Relaxed structures from a DFT study of gaseous Zn(OH); name: hydroxozinc

They can include metastable forms and fragments. An ion may have rearranged or come apart. Learned potentials proposed many of the starting structures.

The neutral form of Zn(OH) (1 H, 1 O and 1 Zn atoms, doublet), relaxed in ωB97X-D3(BJ):
3
pbc="F F F"
Zn 0.32 -0.895 1.004
O -0.455 0.139 -0.28
H 0.134 0.756 -0.724

The cation of Zn(OH) (1 H, 1 O and 1 Zn atoms, charge +1, singlet), relaxed in ωB97X-D3(BJ):
3
pbc="F F F"
Zn 0.313 -0.875 0.963
O -0.449 0.126 -0.254
H 0.137 0.749 -0.709

The anion of Zn(OH) (1 H, 1 O and 1 Zn atoms, charge -1, singlet), relaxed in ωB97X-D3(BJ):
3
pbc="F F F"
Zn 0.369 -0.927 1.062
O -0.497 0.167 -0.316
H 0.128 0.76 -0.745
